Relaxed structures from a DFT study of an adatom of Bi on free-standing monolayer 1T-ZrSe2

They can include metastable forms and reference structures, such as a clean host or a free molecule. Learned potentials proposed many of the starting structures, and made any amorphous part.

A slab (BiSe72Zr36, charge +2, net moment 1 μB), relaxed in r2SCAN+rVV10:
109
Lattice="22.7573 0 0 -11.3786 19.7084 0 0 0 19" pbc="T T F"
Se 1.941 1.114 6.998
Se 20.819 1.114 6.997
Se 0.001 4.389 7.035
Se 9.495 14.133 7.031
Se 13.264 14.133 7.032
Se 11.38 17.498 6.998
Se 5.755 1.149 7.072
Se 9.489 1.121 7.132
Se 13.268 1.121 7.13
Se 17.004 1.149 7.069
Se 3.836 4.393 7.078
Se 7.61 4.388 7.145
Se 15.148 4.388 7.143
Se 18.924 4.393 7.077
Se 9.495 7.645 7.149
Se 13.263 7.645 7.149
Se -1.908 7.668 7.056
Se 1.909 7.668 7.056
Se 5.716 7.655 7.104
Se 17.042 7.656 7.104
Se -3.805 10.946 7.068
Se 3.806 10.945 7.066
Se 7.601 10.917 7.099
Se 11.379 10.897 7.119
Se 15.158 10.917 7.101
Se 0 10.955 7.052
Se -5.699 14.233 7.061
Se -1.899 14.244 7.054
Se 1.899 14.243 7.052
Se 5.7 14.232 7.057
Se -3.793 17.548 7.083
Se 0 17.546 7.087
Se 3.793 17.548 7.08
Se -7.619 17.557 7.094
Se 7.621 17.558 7.091
Se 11.379 4.385 7.169
Zr 0 0.06 8.387
Zr 3.927 0.101 8.545
Zr 18.831 0.101 8.543
Zr 9.49 16.272 8.489
Zr 13.265 16.272 8.491
Zr -1.916 3.337 8.585
Zr 1.916 3.337 8.586
Zr -3.79 6.597 8.639
Zr 0 6.598 8.603
Zr 3.791 6.596 8.639
Zr -1.892 9.869 8.619
Zr 1.893 9.868 8.617
Zr -7.548 13.094 8.646
Zr -3.782 13.142 8.617
Zr 0 13.141 8.619
Zr 3.783 13.141 8.613
Zr 7.549 13.093 8.643
Zr -5.685 16.418 8.618
Zr -1.894 16.414 8.624
Zr 1.892 16.414 8.621
Zr 5.683 16.417 8.612
Zr 11.379 0.003 8.681
Zr 5.724 3.345 8.71
Zr 9.493 3.293 8.74
Zr 13.265 3.294 8.738
Zr 17.034 3.345 8.708
Zr 7.596 6.58 8.714
Zr 11.379 6.56 8.747
Zr 15.163 6.58 8.713
Zr -5.677 9.847 8.653
Zr 5.678 9.846 8.651
Zr 9.475 9.822 8.708
Zr 13.283 9.822 8.708
Zr 11.379 13.039 8.68
Zr -3.738 19.703 8.698
Zr 3.738 19.703 8.694
Se 0 2.141 10.105
Se 11.378 15.339 10.145
Se -9.485 18.571 10.138
Se 9.485 18.571 10.138
Se 3.767 2.183 10.185
Se 18.991 2.182 10.183
Se -1.88 5.463 10.181
Se 1.881 5.463 10.181
Se -3.772 8.766 10.21
Se 0.001 8.759 10.182
Se 3.774 8.766 10.209
Se 13.288 12.05 10.238
Se -5.673 12.053 10.211
Se -1.894 12.051 10.187
Se 1.896 12.052 10.185
Se 5.674 12.054 10.209
Se 9.469 12.05 10.237
Se -7.621 15.333 10.155
Se -3.806 15.333 10.189
Se 0.002 15.327 10.19
Se 3.808 15.334 10.185
Se 7.621 15.334 10.152
Se -5.723 18.627 10.185
Se -1.894 18.59 10.242
Se 1.897 18.589 10.239
Se 5.724 18.627 10.181
Se 7.574 2.184 10.267
Se 11.38 2.169 10.285
Se 15.185 2.183 10.264
Se 5.66 5.493 10.258
Se 9.471 5.479 10.3
Se 13.288 5.479 10.299
Se 17.098 5.492 10.257
Se 7.562 8.771 10.262
Se 11.379 8.767 10.285
Se 15.196 8.77 10.263
Bi 11.379 18.907 12.003

A slab (BiSe72Zr36, charge +2, net moment 1 μB), relaxed in r2SCAN+rVV10:
109
Lattice="22.7573 0 0 -11.3786 19.7084 0 0 0 19" pbc="T T F"
Se 1.881 1.089 7.234
Se 5.731 1.145 7.219
Se 9.49 1.121 7.24
Se 13.274 1.12 7.247
Se 17.027 1.144 7.233
Se 20.872 1.089 7.24
Se 3.854 4.395 7.223
Se 18.902 4.393 7.231
Se -1.907 7.649 7.21
Se 1.906 7.651 7.209
Se 5.713 7.659 7.243
Se 17.046 7.656 7.247
Se -3.806 10.941 7.201
Se 0 10.944 7.182
Se 3.807 10.943 7.204
Se 7.605 10.935 7.246
Se 15.153 10.932 7.242
Se -5.707 14.232 7.202
Se -1.9 14.237 7.179
Se 1.903 14.238 7.184
Se 5.707 14.234 7.212
Se 9.5 14.175 7.226
Se 13.253 14.173 7.22
Se -7.63 17.545 7.248
Se -3.799 17.536 7.201
Se 0.003 17.536 7.201
Se 3.803 17.537 7.213
Se 11.376 17.535 7.235
Se -0.002 4.331 7.255
Se 7.604 4.392 7.27
Se 11.381 4.394 7.28
Se 15.157 4.39 7.279
Se 9.495 7.659 7.279
Se 13.266 7.658 7.281
Se 11.379 10.93 7.273
Se 7.627 17.546 7.258
Zr 0 0 8.719
Zr 3.904 0.073 8.715
Zr 18.855 0.069 8.73
Zr 2.013 3.348 8.721
Zr 20.747 3.347 8.727
Zr -3.781 13.141 8.746
Zr 0 13.14 8.744
Zr 9.485 16.292 8.724
Zr 13.268 16.292 8.715
Zr -1.892 16.414 8.746
Zr 9.505 3.292 8.844
Zr -3.804 6.616 8.808
Zr 0 6.587 8.768
Zr 3.805 6.617 8.802
Zr 7.603 6.586 8.845
Zr 9.478 9.833 8.847
Zr 13.282 9.832 8.847
Zr -5.685 9.857 8.788
Zr -1.891 9.867 8.75
Zr 1.891 9.866 8.751
Zr 5.686 9.857 8.789
Zr -7.551 13.106 8.798
Zr 3.781 13.14 8.754
Zr 7.552 13.106 8.807
Zr -5.68 16.419 8.76
Zr 1.889 16.414 8.752
Zr 5.675 16.417 8.772
Zr -3.746 19.697 8.796
Zr 0.001 19.706 8.787
Zr 3.748 19.696 8.81
Zr 5.762 3.328 8.861
Zr 13.256 3.292 8.85
Zr 17.001 3.325 8.873
Zr 11.38 6.57 8.87
Zr 15.157 6.584 8.851
Zr 11.379 13.056 8.864
Se -1.899 5.473 10.34
Se 1.903 5.472 10.336
Se 0 8.761 10.325
Se -1.892 12.05 10.316
Se 1.889 12.048 10.319
Se -7.59 15.328 10.329
Se -3.793 15.331 10.318
Se -0.002 15.324 10.316
Se 3.791 15.329 10.329
Se 7.593 15.327 10.34
Se -5.689 18.621 10.328
Se -1.892 18.59 10.35
Se 5.69 18.619 10.343
Se 3.791 2.188 10.353
Se 7.596 2.172 10.393
Se 11.377 2.166 10.397
Se 15.16 2.174 10.404
Se 18.97 2.189 10.364
Se 0.003 2.339 10.42
Se 5.681 5.493 10.396
Se 9.478 5.473 10.417
Se 13.279 5.474 10.421
Se 17.079 5.495 10.404
Se -3.774 8.78 10.356
Se 3.775 8.778 10.355
Se 7.565 8.772 10.397
Se 11.379 8.765 10.419
Se 15.194 8.775 10.399
Se 9.464 12.044 10.4
Se 13.297 12.046 10.396
Se -5.665 12.054 10.351
Se 5.665 12.051 10.357
Se 11.382 15.334 10.356
Se -9.352 18.54 10.414
Se 9.356 18.539 10.422
Se 1.888 18.59 10.357
Bi 0.006 0 11.821

A slab (BiSe72Zr36, net moment 1 μB), relaxed in r2SCAN+rVV10:
109
Lattice="22.7573 0 0 -11.3786 19.7084 0 0 0 19" pbc="T T F"
Se -0.003 10.941 6.937
Se 3.8 10.946 6.939
Se -1.905 14.236 6.937
Se 1.906 14.24 6.928
Se 0.001 17.528 6.939
Se 5.661 1.09 7.012
Se 9.475 1.102 6.963
Se 13.286 1.112 6.981
Se 17.068 1.142 7.025
Se -0.005 4.354 7.027
Se 3.774 4.359 7.013
Se 7.571 4.371 6.984
Se 11.386 4.389 6.99
Se 15.191 4.382 7.029
Se -1.894 7.648 6.987
Se 1.887 7.644 6.969
Se 5.691 7.655 6.963
Se 9.493 7.666 6.989
Se 13.28 7.667 7.009
Se 17.065 7.659 7.008
Se -3.8 10.945 6.965
Se 15.165 10.949 7.006
Se 7.605 10.95 6.979
Se 11.39 10.964 7.026
Se -5.703 14.244 6.985
Se 9.522 14.211 7.022
Se 5.717 14.252 6.978
Se -7.61 17.528 7.025
Se -3.815 17.521 6.967
Se 3.821 17.535 6.979
Se 18.966 4.37 7.054
Se 13.267 14.242 7.051
Se 7.643 17.552 7.091
Se 1.784 1.031 7.198
Se 20.965 1.042 7.221
Se 11.384 17.637 7.219
Zr 11.361 0.004 8.514
Zr 9.476 3.283 8.536
Zr 3.781 6.559 8.539
Zr 7.58 6.566 8.536
Zr 5.683 9.838 8.513
Zr -5.68 9.86 8.549
Zr -1.89 9.857 8.521
Zr 1.899 9.852 8.505
Zr -3.788 13.144 8.521
Zr 0 13.139 8.488
Zr 3.791 13.138 8.496
Zr -1.898 16.427 8.504
Zr 1.894 16.422 8.497
Zr -3.807 19.704 8.538
Zr 3.782 0.011 8.609
Zr 18.887 0.086 8.565
Zr -1.897 3.297 8.622
Zr 1.901 3.27 8.609
Zr 5.686 3.283 8.58
Zr 13.265 3.289 8.566
Zr 17.052 3.326 8.649
Zr -3.777 6.583 8.569
Zr 0.008 6.562 8.571
Zr 11.372 6.566 8.569
Zr 15.168 6.582 8.581
Zr 9.48 9.844 8.563
Zr 13.284 9.845 8.579
Zr -7.567 13.147 8.566
Zr 7.565 13.112 8.568
Zr 11.407 13.105 8.643
Zr 9.519 16.314 8.563
Zr -9.472 16.419 8.622
Zr -5.693 16.435 8.568
Zr 5.692 16.425 8.578
Zr 3.759 19.704 8.57
Zr 0.001 0 9.037
Se 7.599 2.184 10.114
Se 11.365 2.177 10.105
Se 15.141 2.186 10.148
Se 1.914 5.523 10.145
Se 5.691 5.49 10.114
Se 9.472 5.469 10.112
Se 13.268 5.476 10.135
Se -3.775 8.786 10.116
Se 0.01 8.787 10.093
Se 3.789 8.777 10.084
Se 7.568 8.755 10.104
Se 11.375 8.754 10.134
Se 15.186 8.769 10.141
Se -5.659 12.048 10.114
Se 5.662 12.033 10.092
Se 9.464 12.021 10.144
Se -1.878 12.056 10.075
Se 1.895 12.051 10.06
Se -3.765 15.324 10.091
Se 0.005 15.325 10.059
Se 3.77 15.316 10.086
Se 7.561 15.282 10.137
Se -5.639 18.604 10.144
Se -1.885 18.602 10.084
Se 1.872 18.595 10.093
Se 5.636 18.615 10.139
Se 3.823 2.208 10.183
Se 18.945 2.195 10.21
Se -1.898 5.527 10.162
Se 17.071 5.509 10.167
Se 13.305 12.031 10.164
Se -7.541 15.302 10.159
Se 11.373 15.308 10.207
Se 0.004 2.423 10.309
Se -9.282 18.503 10.307
Se 9.217 18.459 10.307
Bi 10.911 19.465 12.072

A slab (BiSe72Zr36, net moment 3 μB), relaxed in r2SCAN+rVV10:
109
Lattice="22.7573 0 0 -11.3786 19.7084 0 0 0 19" pbc="T T F"
Se 5.732 1.134 7.044
Se 20.861 1.092 7.049
Se 3.849 4.397 7.042
Se 18.907 4.397 7.049
Se -0.006 10.942 7.047
Se -1.905 14.232 7.046
Se 1.887 1.088 7.061
Se 9.488 1.113 7.08
Se 13.271 1.108 7.077
Se 17.052 1.112 7.075
Se -0.009 4.343 7.073
Se 7.598 4.388 7.098
Se 11.376 4.389 7.102
Se 15.158 4.386 7.101
Se -1.913 7.651 7.065
Se 1.897 7.652 7.054
Se 5.706 7.662 7.081
Se 9.488 7.66 7.103
Se 13.265 7.66 7.114
Se 17.045 7.657 7.087
Se -3.81 10.939 7.064
Se 3.796 10.943 7.059
Se 7.594 10.941 7.078
Se 11.377 10.937 7.101
Se 15.153 10.934 7.086
Se -5.709 14.227 7.063
Se 1.893 14.232 7.051
Se 5.692 14.231 7.058
Se 9.488 14.216 7.076
Se 13.262 14.179 7.05
Se -7.621 17.53 7.069
Se -3.802 17.526 7.052
Se -0.004 17.525 7.058
Se 3.79 17.524 7.058
Se 7.589 17.522 7.057
Se 11.378 17.527 7.052
Zr 18.922 0.004 8.615
Zr 3.873 0.062 8.553
Zr 1.996 3.323 8.551
Zr 20.734 3.327 8.552
Zr -0.003 6.555 8.615
Zr 3.8 6.595 8.637
Zr -1.895 9.854 8.613
Zr 1.889 9.851 8.614
Zr 5.686 9.858 8.636
Zr 17.059 9.852 8.646
Zr -3.793 13.141 8.612
Zr -0.005 13.137 8.614
Zr 3.783 13.136 8.619
Zr 7.567 13.131 8.636
Zr 13.25 16.3 8.554
Zr -5.703 16.428 8.613
Zr -1.904 16.419 8.613
Zr 1.888 16.418 8.619
Zr 5.68 16.42 8.62
Zr 9.465 16.391 8.616
Zr -3.768 19.701 8.636
Zr -0.001 19.704 8.635
Zr 3.773 19.697 8.636
Zr 11.336 19.692 8.564
Zr 5.729 3.306 8.681
Zr 9.487 3.286 8.67
Zr 13.252 3.282 8.668
Zr 17.01 3.283 8.677
Zr 7.589 6.574 8.671
Zr 11.372 6.567 8.688
Zr 15.154 6.569 8.68
Zr 18.944 6.601 8.654
Zr 9.468 9.839 8.669
Zr 13.265 9.842 8.679
Zr -7.57 13.11 8.652
Zr 11.349 13.095 8.677
Se 3.775 2.18 10.197
Se 7.587 2.174 10.231
Se 11.375 2.168 10.231
Se 15.161 2.168 10.233
Se 18.964 2.189 10.199
Se 0.009 2.296 10.214
Se -1.907 5.45 10.184
Se 1.9 5.463 10.175
Se 5.677 5.483 10.231
Se 9.472 5.469 10.244
Se 13.27 5.464 10.248
Se 17.066 5.472 10.227
Se -0.006 8.746 10.18
Se -3.785 8.764 10.211
Se 3.777 8.765 10.202
Se 7.566 8.768 10.231
Se 11.367 8.761 10.248
Se 15.176 8.763 10.236
Se -5.682 12.049 10.21
Se -1.902 12.041 10.179
Se 1.886 12.04 10.182
Se 9.458 12.048 10.232
Se 13.273 12.046 10.226
Se 5.672 12.05 10.2
Se -7.611 15.334 10.184
Se -3.808 15.331 10.179
Se -0.009 15.322 10.182
Se 3.788 15.326 10.185
Se 7.581 15.335 10.199
Se 11.377 15.333 10.2
Se -9.388 18.573 10.216
Se -5.697 18.621 10.175
Se -1.899 18.596 10.202
Se 1.892 18.596 10.2
Se 5.69 18.607 10.199
Se 9.47 18.61 10.195
Bi 0.503 0.299 11.958

A slab (BiSe72Zr36, net moment 1 μB), relaxed in r2SCAN+rVV10:
109
Lattice="22.7573 0 0 -11.3786 19.7084 0 0 0 19" pbc="T T F"
Se 1.972 1.147 6.738
Se 16.998 1.14 6.701
Se 20.882 1.108 6.717
Se 9.48 14.15 6.736
Se 7.589 17.501 6.717
Se 5.709 1.115 6.816
Se 9.482 1.111 6.813
Se 13.255 1.113 6.798
Se 0.029 4.398 6.777
Se 3.818 4.395 6.819
Se 7.593 4.389 6.838
Se 11.372 4.388 6.829
Se 15.151 4.395 6.798
Se 18.953 4.397 6.763
Se -1.891 7.674 6.782
Se 1.913 7.67 6.81
Se 5.701 7.662 6.823
Se 9.482 7.661 6.837
Se 13.266 7.663 6.812
Se 17.059 7.671 6.798
Se 3.8 10.94 6.808
Se 7.589 10.927 6.817
Se 11.375 10.93 6.814
Se 15.167 10.945 6.803
Se -3.792 10.953 6.797
Se 0.005 10.951 6.799
Se -5.687 14.238 6.785
Se -1.896 14.239 6.797
Se 1.895 14.232 6.781
Se 5.692 14.207 6.776
Se 13.273 14.223 6.784
Se -7.573 17.534 6.784
Se -3.788 17.533 6.804
Se -0.007 17.531 6.797
Se 3.776 17.527 6.762
Se 11.366 17.531 6.768
Zr 0.117 0.081 8.216
Zr 18.877 0.055 8.151
Zr 9.475 16.288 8.214
Zr 15.136 0.003 8.343
Zr -1.894 3.3 8.292
Zr 17.053 3.321 8.343
Zr -3.789 6.582 8.344
Zr -9.476 16.425 8.32
Zr 1.892 16.422 8.343
Zr 5.681 16.421 8.291
Zr 3.84 0.003 8.375
Zr 7.601 0.006 8.382
Zr 11.371 0.005 8.374
Zr 1.922 3.333 8.376
Zr 5.704 3.295 8.403
Zr 9.486 3.292 8.405
Zr 13.269 3.293 8.384
Zr -0.002 6.583 8.352
Zr 3.803 6.584 8.39
Zr 7.593 6.57 8.412
Zr 11.379 6.57 8.404
Zr 15.168 6.581 8.373
Zr 5.686 9.845 8.389
Zr 9.485 9.844 8.401
Zr 13.282 9.846 8.38
Zr -5.685 9.86 8.362
Zr -1.896 9.862 8.362
Zr 1.894 9.86 8.369
Zr -7.577 13.142 8.351
Zr -3.79 13.142 8.362
Zr -0.002 13.142 8.361
Zr 3.784 13.141 8.35
Zr 7.561 13.1 8.374
Zr 11.404 13.104 8.373
Zr -5.684 16.422 8.352
Zr -1.895 16.425 8.363
Se 18.975 2.148 9.842
Se 5.735 18.632 9.841
Se 9.481 18.619 9.757
Se -0.012 2.17 9.874
Se 3.789 2.192 9.941
Se 15.188 2.185 9.915
Se -1.898 5.453 9.899
Se 17.082 5.468 9.929
Se -3.79 8.756 9.923
Se -0.003 8.76 9.929
Se 15.184 8.764 9.941
Se -1.895 12.049 9.934
Se -5.69 12.052 9.926
Se 1.899 12.055 9.928
Se 5.682 12.059 9.948
Se 9.483 12.054 9.939
Se 13.283 12.055 9.944
Se -7.602 15.343 9.91
Se -3.795 15.333 9.926
Se 0.009 15.335 9.923
Se 3.815 15.348 9.897
Se 11.353 15.347 9.874
Se 7.601 15.356 9.872
Se -9.507 18.633 9.875
Se -5.69 18.608 9.946
Se -1.89 18.608 9.942
Se 1.914 18.612 9.928
Se 7.59 2.185 9.963
Se 11.39 2.184 9.954
Se 1.885 5.481 9.95
Se 5.685 5.48 9.968
Se 9.489 5.476 9.98
Se 13.29 5.476 9.953
Se 3.785 8.77 9.954
Se 7.583 8.768 9.967
Se 11.389 8.766 9.962
Bi 8.839 18.982 12.299

A slab (BiSe72Zr36, net moment 1 μB), relaxed in r2SCAN+rVV10:
109
Lattice="22.7573 0 0 -11.3786 19.7084 0 0 0 19" pbc="T T F"
Se 9.483 1.102 7.046
Se -1.893 7.644 7.037
Se 1.896 7.642 7.03
Se 5.7 7.651 7.033
Se -3.797 10.945 7.017
Se 0.004 10.942 7.001
Se 3.803 10.945 7.005
Se 7.602 10.948 7.031
Se 15.166 10.948 7.043
Se -5.695 14.241 7.036
Se -1.898 14.236 7.008
Se 1.905 14.235 7.001
Se 5.708 14.248 7.029
Se -3.8 17.521 7.037
Se 0.002 17.525 7.018
Se 3.812 17.525 7.036
Se 5.68 1.093 7.08
Se 13.277 1.109 7.053
Se 17.059 1.126 7.082
Se 0.007 4.332 7.097
Se 3.815 4.359 7.066
Se 7.585 4.369 7.063
Se 11.386 4.383 7.063
Se 15.187 4.371 7.088
Se 18.928 4.371 7.078
Se 9.494 7.659 7.053
Se 13.277 7.658 7.062
Se 17.058 7.656 7.051
Se 11.387 10.96 7.06
Se 9.506 14.234 7.067
Se 13.272 14.248 7.077
Se -7.595 17.525 7.07
Se 7.625 17.535 7.081
Se 1.808 1.029 7.228
Se 11.392 17.633 7.225
Se 20.968 1.034 7.252
Zr 18.911 0.029 8.605
Zr 1.972 3.283 8.613
Zr 9.49 3.284 8.622
Zr 13.266 3.286 8.635
Zr 20.789 3.321 8.599
Zr -3.792 6.6 8.62
Zr 0.011 6.566 8.627
Zr 3.798 6.58 8.613
Zr 7.588 6.574 8.612
Zr 11.377 6.574 8.634
Zr 15.166 6.576 8.635
Zr -5.691 9.863 8.594
Zr -1.889 9.858 8.569
Zr 1.905 9.853 8.569
Zr 5.697 9.855 8.579
Zr 9.48 9.855 8.609
Zr 13.278 9.852 8.619
Zr -7.576 13.146 8.608
Zr -3.788 13.14 8.581
Zr 0.006 13.137 8.561
Zr 3.8 13.135 8.57
Zr 7.585 13.14 8.609
Zr -5.691 16.425 8.619
Zr -1.893 16.419 8.582
Zr 1.898 16.417 8.571
Zr 5.701 16.418 8.625
Zr 9.518 16.382 8.618
Zr -3.791 19.696 8.609
Zr -0.004 19.705 8.596
Zr 3.774 19.691 8.617
Zr 5.72 3.279 8.661
Zr 17.037 3.297 8.712
Zr 11.395 13.125 8.655
Zr -9.478 16.419 8.659
Zr -7.577 19.706 8.658
Zr -11.362 19.7 9.036
Se 0.006 8.778 10.15
Se -1.883 12.043 10.135
Se 1.897 12.044 10.13
Se 0.008 15.317 10.137
Se 3.781 15.316 10.15
Se 3.815 2.203 10.236
Se 7.606 2.176 10.197
Se 11.376 2.175 10.187
Se 15.15 2.172 10.215
Se 18.974 2.186 10.239
Se -1.913 5.515 10.187
Se 1.919 5.512 10.188
Se 5.697 5.49 10.187
Se 9.48 5.474 10.187
Se 13.273 5.477 10.199
Se 17.07 5.503 10.213
Se -3.78 8.784 10.163
Se 3.791 8.779 10.153
Se 7.579 8.766 10.169
Se 11.379 8.765 10.186
Se 15.182 8.772 10.184
Se -5.669 12.044 10.162
Se 5.674 12.039 10.151
Se 9.474 12.035 10.185
Se 13.295 12.037 10.193
Se -7.549 15.302 10.201
Se -3.771 15.316 10.156
Se 7.564 15.295 10.19
Se 11.379 15.306 10.234
Se -5.646 18.596 10.201
Se -1.884 18.596 10.164
Se 1.884 18.591 10.164
Se 5.647 18.606 10.189
Se -9.312 18.517 10.327
Se 0.002 2.49 10.357
Se 9.227 18.47 10.357
Bi 22.195 0.376 11.999

A slab (BiSe72Zr36, charge +1), relaxed in r2SCAN+rVV10:
109
Lattice="22.7573 0 0 -11.3786 19.7084 0 0 0 19" pbc="T T F"
Se -1.903 7.667 7.023
Se 1.903 7.667 7.022
Se 7.597 10.934 7.045
Se 15.162 10.935 7.048
Se -3.803 10.964 7.021
Se 0 10.971 7.008
Se 3.803 10.964 7.019
Se 9.5 14.177 7.042
Se 13.261 14.177 7.046
Se -1.904 14.264 7.038
Se 1.904 14.264 7.037
Se 9.465 1.097 7.132
Se 13.291 1.098 7.131
Se 0 4.375 7.05
Se 3.816 4.371 7.102
Se 7.581 4.356 7.128
Se 11.379 4.358 7.126
Se 15.177 4.357 7.129
Se 18.941 4.371 7.102
Se 9.489 7.632 7.08
Se 13.27 7.632 7.081
Se 5.708 7.651 7.054
Se 17.049 7.651 7.056
Se 11.38 10.916 7.059
Se -5.703 14.264 7.064
Se 5.703 14.265 7.059
Se 0 17.543 7.086
Se -3.819 17.55 7.114
Se 3.818 17.551 7.111
Se 5.674 1.121 7.152
Se 17.083 1.122 7.15
Se -7.631 17.574 7.183
Se 7.631 17.575 7.176
Se 11.381 17.644 7.249
Se 1.821 1.052 7.259
Se 20.937 1.053 7.256
Zr -1.901 3.333 8.646
Zr 1.902 3.333 8.647
Zr -3.782 6.59 8.611
Zr 0.001 6.595 8.593
Zr 3.782 6.591 8.609
Zr -5.676 9.845 8.592
Zr 5.677 9.846 8.59
Zr 9.472 9.819 8.627
Zr 13.287 9.819 8.629
Zr -1.893 9.869 8.571
Zr 1.894 9.87 8.571
Zr -7.551 13.101 8.626
Zr -3.784 13.143 8.595
Zr 0.001 13.146 8.587
Zr 3.787 13.145 8.592
Zr 7.552 13.102 8.619
Zr 9.516 16.288 8.558
Zr 13.241 16.285 8.564
Zr -1.898 16.421 8.631
Zr 1.899 16.422 8.631
Zr 11.38 0.003 8.673
Zr 3.855 0.091 8.696
Zr 18.906 0.093 8.692
Zr 5.703 3.327 8.739
Zr 9.486 3.287 8.706
Zr 13.272 3.287 8.707
Zr 17.055 3.327 8.738
Zr 7.586 6.573 8.656
Zr 11.379 6.557 8.673
Zr 15.172 6.573 8.658
Zr 11.379 13.038 8.66
Zr -5.7 16.418 8.681
Zr 5.701 16.422 8.677
Zr -3.768 19.7 8.725
Zr 3.77 19.702 8.722
Zr 0.002 0.101 9.018
Se 0.001 8.79 10.144
Se 1.893 12.05 10.15
Se -1.892 5.542 10.194
Se 1.892 5.543 10.194
Se 5.669 5.525 10.235
Se 9.475 5.49 10.242
Se 13.282 5.49 10.244
Se 17.089 5.523 10.237
Se -3.777 8.789 10.163
Se 3.778 8.789 10.161
Se 7.568 8.773 10.195
Se 11.379 8.761 10.206
Se 15.19 8.772 10.197
Se -5.669 12.035 10.176
Se -1.891 12.05 10.151
Se 5.671 12.036 10.172
Se 9.467 12.016 10.194
Se 13.289 12.015 10.197
Se -7.6 15.275 10.197
Se -3.787 15.311 10.2
Se 0.001 15.318 10.182
Se 3.789 15.312 10.197
Se 7.601 15.276 10.191
Se 11.376 15.265 10.202
Se -1.886 18.591 10.246
Se 1.886 18.591 10.245
Se 3.782 2.224 10.287
Se 7.589 2.196 10.276
Se 11.378 2.179 10.26
Se 15.169 2.195 10.275
Se 18.976 2.222 10.285
Se -0.001 2.46 10.32
Se -5.689 18.61 10.265
Se 5.69 18.61 10.261
Se -9.362 18.41 10.382
Se 9.36 18.41 10.38
Bi 11.377 19.126 11.992

A slab (BiSe72Zr36, charge +1), relaxed in r2SCAN+rVV10:
109
Lattice="22.7573 0 0 -11.3786 19.7084 0 0 0 19" pbc="T T F"
Se -0.002 10.941 7.148
Se 1.904 14.242 7.149
Se 5.702 1.133 7.245
Se 9.481 1.12 7.235
Se 13.277 1.121 7.238
Se 3.833 4.374 7.241
Se -1.906 7.64 7.194
Se 1.902 7.642 7.19
Se 5.712 7.652 7.228
Se 17.047 7.65 7.236
Se -3.812 10.94 7.175
Se 3.81 10.941 7.169
Se 7.609 10.937 7.228
Se 15.149 10.938 7.234
Se -5.716 14.242 7.197
Se -1.908 14.241 7.151
Se 5.713 14.242 7.192
Se 9.507 14.203 7.242
Se 13.248 14.204 7.245
Se -3.812 17.538 7.198
Se -0.001 17.541 7.177
Se 3.81 17.54 7.197
Se 1.844 1.066 7.308
Se 17.056 1.133 7.252
Se 20.908 1.068 7.31
Se -0.003 4.335 7.253
Se 7.592 4.382 7.27
Se 11.381 4.391 7.275
Se 15.169 4.381 7.278
Se 18.925 4.371 7.251
Se 9.495 7.657 7.27
Se 13.266 7.657 7.274
Se 11.38 10.943 7.27
Se -7.629 17.544 7.265
Se 7.624 17.544 7.256
Se 11.378 17.579 7.309
Zr -1.895 9.861 8.721
Zr 1.894 9.862 8.718
Zr -3.787 13.139 8.724
Zr 0 13.14 8.703
Zr 3.786 13.139 8.719
Zr -1.894 16.419 8.725
Zr 1.891 16.42 8.724
Zr 11.381 -0.001 8.773
Zr 18.903 0.048 8.771
Zr 3.859 0.057 8.765
Zr 1.971 3.319 8.761
Zr 9.498 3.288 8.836
Zr 13.264 3.288 8.84
Zr 20.791 3.314 8.77
Zr -3.795 6.595 8.798
Zr 0 6.581 8.771
Zr 3.795 6.598 8.788
Zr 7.595 6.581 8.83
Zr 15.164 6.578 8.839
Zr 9.476 9.84 8.831
Zr 13.28 9.839 8.835
Zr -5.686 9.853 8.771
Zr 5.686 9.856 8.763
Zr -7.561 13.119 8.796
Zr 7.562 13.122 8.789
Zr 9.491 16.34 8.761
Zr 13.258 16.337 8.765
Zr -5.685 16.421 8.778
Zr 5.679 16.419 8.774
Zr -3.764 19.697 8.797
Zr 3.769 19.698 8.8
Zr -0.001 0.002 8.943
Zr 5.736 3.314 8.865
Zr 17.028 3.308 8.874
Zr 11.379 6.569 8.858
Zr 11.378 13.082 8.865
Se -1.901 5.505 10.349
Se 1.905 5.504 10.343
Se -3.772 8.787 10.333
Se 0.001 8.78 10.302
Se 3.772 8.786 10.327
Se -5.658 12.05 10.334
Se 5.656 12.048 10.328
Se -1.887 12.05 10.282
Se 1.886 12.05 10.279
Se -7.57 15.308 10.349
Se -3.777 15.32 10.307
Se 0 15.317 10.283
Se 3.776 15.318 10.304
Se 7.566 15.306 10.345
Se -5.664 18.61 10.349
Se -1.886 18.584 10.335
Se 1.883 18.582 10.336
Se 3.792 2.193 10.391
Se 7.598 2.173 10.393
Se 11.377 2.163 10.386
Se 15.159 2.17 10.399
Se 18.968 2.189 10.4
Se 5.678 5.499 10.389
Se 9.476 5.474 10.406
Se 13.28 5.473 10.41
Se 17.08 5.497 10.398
Se 7.561 8.774 10.378
Se 11.377 8.766 10.406
Se 15.195 8.774 10.385
Se 9.457 12.042 10.39
Se 13.296 12.042 10.393
Se 11.376 15.328 10.391
Se 5.663 18.604 10.351
Se 0.005 2.433 10.489
Se -9.28 18.496 10.493
Se 9.277 18.488 10.49
Bi -11.375 19.705 11.852
